Relaxed structures from a DFT study of SiHOCH(CH2N(CH3)2)(CH3) adsorbed on Ni/Si-terminated NiSi(010) (axes b < a < c)

They can include metastable forms and reference structures, such as a clean host or a free molecule. Learned potentials proposed many of the starting structures, and made any amorphous part.

A slab (C5H13NNi40OSi41), relaxed in rev-vdW-DF2 with the first 32 atoms held:
101
Lattice="11.2008 0 0 -5.6004 10.3126 0 0 0 25" pbc="T T F"
Ni 1.742 0.04 6
Ni 7.342 0.04 6
Si -0.473 0.931 6
Si 5.128 0.931 6
Ni 1.058 2.618 6
Ni 6.659 2.618 6
Si 3.273 3.509 6
Si 8.873 3.509 6
Ni 1.742 5.196 6
Ni 7.343 5.196 6
Si -0.473 6.087 6
Si 5.128 6.087 6
Ni 1.058 7.774 6
Ni 6.659 7.774 6
Si -2.328 8.666 6
Si 3.273 8.666 6
Si 2.328 1.647 7.682
Si 7.928 1.647 7.682
Ni -1.058 2.538 7.682
Ni 4.542 2.538 7.682
Si 0.473 4.225 7.682
Si 6.073 4.225 7.682
Ni -1.742 5.117 7.682
Ni 3.858 5.117 7.682
Si -3.273 6.803 7.682
Si 2.328 6.803 7.682
Ni -1.058 7.695 7.682
Ni 4.542 7.695 7.682
Si 0.473 9.382 7.682
Si 6.073 9.382 7.682
Ni -1.742 10.273 7.682
Ni 3.858 10.273 7.682
Si 5.142 0.932 9.327
Ni 6.649 2.631 9.328
Si 3.262 3.52 9.337
Si 8.836 3.512 9.318
Si -0.441 6.103 9.319
Si -2.358 8.695 9.317
Ni 7.37 0.046 9.378
Ni 1.728 0.055 9.364
Si -0.48 0.907 9.367
Ni 1.064 2.62 9.382
Ni 1.763 5.207 9.354
Ni 7.323 5.212 9.367
Si 5.105 6.11 9.378
Ni 1.091 7.793 9.381
Ni 6.63 7.787 9.384
Si 3.321 8.665 9.409
Ni -1.734 5.109 10.945
Ni -1.077 7.714 10.929
Si 7.934 1.681 11.035
Ni -1.073 2.532 10.959
Ni 4.529 2.521 10.954
Si 6.086 4.164 11.046
Si 0.408 4.259 10.982
Si -3.213 6.82 10.995
Si 0.407 9.425 10.978
Ni -1.736 10.29 11.007
Si 2.364 1.663 11.066
Ni 3.896 5.106 11.079
Si 2.355 6.772 11.051
Si 6.075 9.357 11.064
Ni 3.883 10.265 11.134
Ni 4.5 7.691 11.245
Ni 7.281 0.096 12.498
Ni 1.006 2.714 12.508
Ni 7.467 5.201 12.499
Ni 0.971 7.815 12.453
Ni 1.792 0.053 12.58
Si -0.317 0.96 12.597
Ni 1.621 5.262 12.55
Si 5.369 6.035 12.638
Ni 6.762 7.804 12.566
Ni 6.65 2.656 12.716
Si 8.861 3.434 12.662
Si 3.104 3.524 12.671
Si -0.523 6.097 12.662
Si -2.308 8.613 12.698
Si 5.171 0.864 12.752
Si 3.072 8.677 12.758
Si 4.992 3.405 14.05
H 2.973 6.113 14.227
O 4.913 5.362 14.287
H 5.282 7.638 14.854
N 3.403 8.561 14.898
H 8.977 0.363 15.022
C 3.806 6.048 14.971
H 5.012 9.942 14.984
H 1.554 7.519 15.138
H 1.446 9.29 15.224
C 4.304 7.456 15.33
C 3.992 9.838 15.377
H 4.928 3.086 15.518
C 2.055 8.422 15.512
H 2.914 4.293 15.889
C 3.334 5.264 16.179
H 4.442 7.54 16.424
H 4.02 9.838 16.481
H 2.158 8.382 16.61
H 2.541 5.836 16.683
H 4.155 5.105 16.893

A slab (C5H13NNi40OSi41), relaxed in rev-vdW-DF2 with the first 32 atoms held:
101
Lattice="11.2008 0 0 -5.6004 10.3126 0 0 0 25" pbc="T T F"
Ni 1.742 0.04 6
Ni 7.342 0.04 6
Si -0.473 0.931 6
Si 5.128 0.931 6
Ni 1.058 2.618 6
Ni 6.659 2.618 6
Si 3.273 3.509 6
Si 8.873 3.509 6
Ni 1.742 5.196 6
Ni 7.343 5.196 6
Si -0.473 6.087 6
Si 5.128 6.087 6
Ni 1.058 7.774 6
Ni 6.659 7.774 6
Si -2.328 8.666 6
Si 3.273 8.666 6
Si 2.328 1.647 7.682
Si 7.928 1.647 7.682
Ni -1.058 2.538 7.682
Ni 4.542 2.538 7.682
Si 0.473 4.225 7.682
Si 6.073 4.225 7.682
Ni -1.742 5.117 7.682
Ni 3.858 5.117 7.682
Si -3.273 6.803 7.682
Si 2.328 6.803 7.682
Ni -1.058 7.695 7.682
Ni 4.542 7.695 7.682
Si 0.473 9.382 7.682
Si 6.073 9.382 7.682
Ni -1.742 10.273 7.682
Ni 3.858 10.273 7.682
Ni 7.374 0.041 9.338
Si 5.184 0.949 9.296
Ni 1.039 2.632 9.347
Ni 6.672 2.643 9.348
Si 3.274 3.558 9.344
Si -0.437 6.074 9.327
Si -2.38 8.666 9.309
Ni 1.713 0.053 9.364
Si -0.488 0.942 9.355
Si 8.879 3.49 9.367
Ni 1.754 5.212 9.376
Ni 7.336 5.199 9.38
Si 5.092 6.106 9.402
Ni 1.091 7.778 9.376
Ni 6.625 7.785 9.374
Si 3.301 8.646 9.383
Ni -1.051 7.688 10.907
Ni -1.721 10.296 10.88
Si 7.923 1.623 11.046
Si 2.358 1.669 10.968
Ni 4.535 2.558 10.951
Si 0.426 4.187 11.024
Si 6.061 4.226 11.041
Ni -1.723 5.093 10.986
Si -3.197 6.823 10.983
Si 0.427 9.414 10.976
Ni 3.851 10.268 11.032
Ni -1.095 2.493 11.105
Si 2.336 6.796 11.094
Si 6.019 9.398 11.059
Ni 3.913 5.144 11.182
Ni 4.504 7.697 11.176
Ni 1.849 0.073 12.464
Ni 1.07 2.611 12.546
Ni 6.618 2.638 12.546
Ni 1.694 5.184 12.543
Ni 7.4 5.257 12.498
Ni 0.953 7.834 12.513
Ni 6.79 7.844 12.527
Ni 7.183 0.112 12.566
Si 3.169 3.429 12.613
Si -0.437 6.049 12.649
Si -2.242 8.681 12.619
Si 5.042 0.941 12.666
Si 8.764 3.481 12.692
Si 3.076 8.722 12.7
Si -0.332 0.844 12.77
Si 5.316 6.136 12.777
H 6.32 8.42 14.293
Si 4.081 9.935 14.438
H 2.833 5.615 14.727
H 4.438 3.915 14.8
H 6.185 4.28 14.943
N 4.913 5.989 14.872
H 3.26 7.33 15.002
H 8.697 0.438 15.219
C 5.179 4.575 15.274
C 3.511 6.299 15.262
C 6.047 8.305 15.379
H 6.878 6.359 15.499
O 4.878 9.067 15.649
C 5.892 6.817 15.67
H -3.054 8.339 15.944
H -3.856 9.928 15.927
C -3.989 8.867 16.182
H 3.395 6.155 16.35
H 5.094 4.488 16.37
H 5.624 6.68 16.734
H -4.193 8.787 17.261

A slab (C5H13NNi40OSi41), relaxed in rev-vdW-DF2 with the first 32 atoms held:
101
Lattice="11.2008 0 0 -5.6004 10.3126 0 0 0 25" pbc="T T F"
Ni 1.742 0.04 6
Ni 7.342 0.04 6
Si -0.473 0.931 6
Si 5.128 0.931 6
Ni 1.058 2.618 6
Ni 6.659 2.618 6
Si 3.273 3.509 6
Si 8.873 3.509 6
Ni 1.742 5.196 6
Ni 7.343 5.196 6
Si -0.473 6.087 6
Si 5.128 6.087 6
Ni 1.058 7.774 6
Ni 6.659 7.774 6
Si -2.328 8.666 6
Si 3.273 8.666 6
Si 2.328 1.647 7.682
Si 7.928 1.647 7.682
Ni -1.058 2.538 7.682
Ni 4.542 2.538 7.682
Si 0.473 4.225 7.682
Si 6.073 4.225 7.682
Ni -1.742 5.117 7.682
Ni 3.858 5.117 7.682
Si -3.273 6.803 7.682
Si 2.328 6.803 7.682
Ni -1.058 7.695 7.682
Ni 4.542 7.695 7.682
Si 0.473 9.382 7.682
Si 6.073 9.382 7.682
Ni -1.742 10.273 7.682
Ni 3.858 10.273 7.682
Ni 7.37 0.044 9.335
Si 5.192 0.936 9.299
Si 3.221 3.533 9.294
Si 5.139 6.13 9.339
Si -2.353 8.648 9.331
Ni 1.725 0.047 9.36
Si -0.49 0.959 9.366
Ni 1.023 2.636 9.366
Ni 6.701 2.642 9.376
Si 8.934 3.511 9.419
Ni 1.719 5.213 9.355
Ni 7.378 5.198 9.357
Si -0.489 6.06 9.382
Ni 1.058 7.774 9.375
Ni 6.658 7.796 9.378
Si 3.274 8.658 9.356
Ni 4.525 2.556 10.874
Ni 3.855 5.133 10.947
Ni -1.722 10.266 10.891
Si 7.952 1.619 11.045
Si 2.386 1.67 10.967
Si 6.002 4.271 10.952
Si -3.221 6.777 11.029
Si 2.348 6.816 11.046
Ni -1.052 7.673 11.009
Si 0.428 9.398 10.988
Ni 3.871 10.268 11.016
Si 0.492 4.191 11.081
Ni 4.5 7.725 11.08
Si 6.052 9.4 11.065
Ni -1.09 2.525 11.239
Ni -1.693 5.082 11.178
Ni 6.548 2.669 12.439
Ni 1.887 0.088 12.491
Ni 7.253 5.221 12.512
Ni 6.67 7.776 12.518
Ni 1.08 7.875 12.541
Ni 7.205 0.108 12.55
Si 5.028 0.962 12.617
Ni 1.196 2.635 12.568
Ni 1.838 5.204 12.569
Si -2.375 8.61 12.648
Si -0.264 0.872 12.707
Si 3.343 3.45 12.681
Si -0.273 6.11 12.658
Si 5.139 6.062 12.658
Si 8.67 3.483 12.782
Si 3.191 8.74 12.772
H 7.834 0.975 14.21
Si 4.491 9.816 14.461
H -0.111 3.958 14.795
N 9.033 3.473 14.891
H 7.664 5.112 14.943
H -1.805 5.571 14.911
H -0.452 2.219 15.051
C 8.046 1.067 15.312
C -0.761 3.235 15.309
C -2.532 4.857 15.321
H 5.497 9.094 15.304
H 7.071 2.95 15.405
O 9.255 0.389 15.628
C 8.08 2.562 15.622
H 5.931 0.879 15.799
H 1.251 9.669 15.84
C 6.895 0.428 16.078
H -0.678 3.37 16.401
H -2.524 4.908 16.422
H 8.279 2.696 16.702
H 7.052 0.543 17.162

A slab (C5H13NNi40OSi41), relaxed in rev-vdW-DF2 with the first 32 atoms held:
101
Lattice="11.2008 0 0 -5.6004 10.3126 0 0 0 25" pbc="T T F"
Ni 1.742 0.04 6
Ni 7.342 0.04 6
Si -0.473 0.931 6
Si 5.128 0.931 6
Ni 1.058 2.618 6
Ni 6.659 2.618 6
Si 3.273 3.509 6
Si 8.873 3.509 6
Ni 1.742 5.196 6
Ni 7.343 5.196 6
Si -0.473 6.087 6
Si 5.128 6.087 6
Ni 1.058 7.774 6
Ni 6.659 7.774 6
Si -2.328 8.666 6
Si 3.273 8.666 6
Si 2.328 1.647 7.682
Si 7.928 1.647 7.682
Ni -1.058 2.538 7.682
Ni 4.542 2.538 7.682
Si 0.473 4.225 7.682
Si 6.073 4.225 7.682
Ni -1.742 5.117 7.682
Ni 3.858 5.117 7.682
Si -3.273 6.803 7.682
Si 2.328 6.803 7.682
Ni -1.058 7.695 7.682
Ni 4.542 7.695 7.682
Si 0.473 9.382 7.682
Si 6.073 9.382 7.682
Ni -1.742 10.273 7.682
Ni 3.858 10.273 7.682
Si -0.459 0.936 9.342
Ni 1.064 2.631 9.347
Ni 1.04 7.782 9.323
Ni 6.649 7.775 9.328
Si -2.347 8.668 9.338
Si 3.248 8.68 9.324
Ni 1.742 0.055 9.377
Ni 7.35 0.063 9.364
Si 5.138 0.962 9.359
Ni 6.667 2.638 9.405
Si 3.284 3.52 9.377
Si 8.875 3.524 9.355
Ni 1.745 5.198 9.378
Ni 7.344 5.199 9.369
Si -0.483 6.074 9.366
Si 5.123 6.075 9.351
Si 2.341 1.662 11.044
Ni -1.058 2.523 11.001
Si 0.429 4.218 11.026
Si 6.042 4.261 11.045
Si -3.268 6.81 11.029
Si 2.343 6.839 10.992
Ni -1.084 7.691 11
Ni 4.522 7.693 10.969
Si 0.467 9.346 11.009
Si 6.048 9.35 11.004
Ni -1.728 10.271 11.004
Ni 3.885 10.257 11.018
Si 8.003 1.656 11.063
Ni 4.506 2.559 11.114
Ni -1.738 5.109 11.09
Ni 3.879 5.137 11.092
Ni 1.733 0.048 12.499
Ni 7.38 0.029 12.536
Ni 6.644 2.658 12.498
Ni 1.725 5.284 12.494
Si 5.286 0.868 12.569
Ni 1.078 2.668 12.564
Ni 7.303 5.272 12.582
Ni 1.078 7.806 12.571
Ni 6.681 7.836 12.579
Si -0.408 0.853 12.688
Si 3.152 3.529 12.712
Si 8.749 3.512 12.746
Si -0.414 6.116 12.676
Si 5.181 6.168 12.686
Si 3.235 8.601 12.684
Si -2.373 8.653 12.681
Si -1.19 2.323 14.34
O 0.328 3.105 14.548
H 5.506 3.264 14.729
H 2.331 1.454 14.845
N 3.386 3.305 14.834
H 2.22 5.073 14.834
H 4.111 1.322 14.867
H 4.803 4.872 15.063
C 3.253 1.888 15.257
C 4.716 3.799 15.28
C 2.33 4.173 15.472
H 9.5 2.053 15.739
H -0.013 5.519 15.741
C 0.949 3.574 15.751
H 3.253 1.825 16.358
H 1.048 2.715 16.442
H 4.831 3.624 16.364
H 2.727 4.499 16.449
C 0.091 4.652 16.41
H -0.911 4.257 16.628
H 0.539 4.981 17.359

A slab (C5H13NNi40OSi41), relaxed in rev-vdW-DF2 with the first 32 atoms held:
101
Lattice="11.2008 0 0 -5.6004 10.3126 0 0 0 25" pbc="T T F"
Ni 1.742 0.04 6
Ni 7.342 0.04 6
Si -0.473 0.931 6
Si 5.128 0.931 6
Ni 1.058 2.618 6
Ni 6.659 2.618 6
Si 3.273 3.509 6
Si 8.873 3.509 6
Ni 1.742 5.196 6
Ni 7.343 5.196 6
Si -0.473 6.087 6
Si 5.128 6.087 6
Ni 1.058 7.774 6
Ni 6.659 7.774 6
Si -2.328 8.666 6
Si 3.273 8.666 6
Si 2.328 1.647 7.682
Si 7.928 1.647 7.682
Ni -1.058 2.538 7.682
Ni 4.542 2.538 7.682
Si 0.473 4.225 7.682
Si 6.073 4.225 7.682
Ni -1.742 5.117 7.682
Ni 3.858 5.117 7.682
Si -3.273 6.803 7.682
Si 2.328 6.803 7.682
Ni -1.058 7.695 7.682
Ni 4.542 7.695 7.682
Si 0.473 9.382 7.682
Si 6.073 9.382 7.682
Ni -1.742 10.273 7.682
Ni 3.858 10.273 7.682
Si -0.447 0.944 9.331
Si 8.85 3.518 9.332
Ni 1.762 5.199 9.343
Si -0.417 6.079 9.31
Si -2.337 8.707 9.329
Ni 7.347 0.044 9.366
Ni 1.745 0.052 9.359
Si 5.111 0.946 9.38
Ni 1.08 2.639 9.38
Ni 6.639 2.634 9.38
Si 3.287 3.503 9.368
Ni 7.32 5.208 9.376
Si 5.11 6.097 9.356
Ni 1.075 7.786 9.352
Ni 6.639 7.783 9.351
Si 3.272 8.637 9.367
Ni -1.705 5.137 10.944
Ni -1.049 7.704 10.913
Si 2.333 1.617 11.05
Si 8.008 1.672 10.983
Ni -1.041 2.553 10.973
Ni 3.838 5.111 11.029
Si -3.223 6.824 10.974
Si 6.022 9.344 11.011
Si 0.458 9.386 11.013
Ni 3.87 10.261 10.974
Ni 4.508 2.533 11.11
Si 0.486 4.277 11.069
Si 6.006 4.253 11.059
Si 2.291 6.756 11.085
Ni 4.493 7.653 11.105
Ni -1.691 10.284 11.131
Ni 1.72 0.007 12.52
Ni 7.361 0.115 12.491
Ni 0.992 2.621 12.528
Ni 6.741 2.678 12.496
Ni 7.416 5.241 12.483
Ni 6.714 7.803 12.539
Si -0.418 0.857 12.647
Si 8.871 3.511 12.638
Ni 1.008 7.849 12.565
Si -2.352 8.572 12.631
Si 3.093 3.447 12.662
Si -0.522 6.137 12.666
Si 5.277 6.08 12.74
Si 3.174 8.692 12.669
Si 5.256 0.977 12.755
Ni 1.637 5.274 12.758
Si 3.757 5.048 14.156
H 2.437 5.936 14.17
H 5.554 2.955 14.587
H 2.725 0.969 14.751
N 4.857 0.978 14.929
H -2.116 9.702 15.04
H 0.14 9.363 15.077
H 6.886 0.411 15.214
C 3.523 0.453 15.306
C 5.142 2.381 15.439
C 5.883 0.057 15.492
H 3.008 2.805 15.65
O 4.087 4.568 15.729
C 3.963 3.173 16.061
H 5.952 2.307 16.18
H 3.355 0.549 16.391
H 5.785 0.029 16.591
C 3.938 3.081 17.579
H 3.869 2.036 17.916
H 4.859 3.517 17.992
H 3.078 3.635 17.979
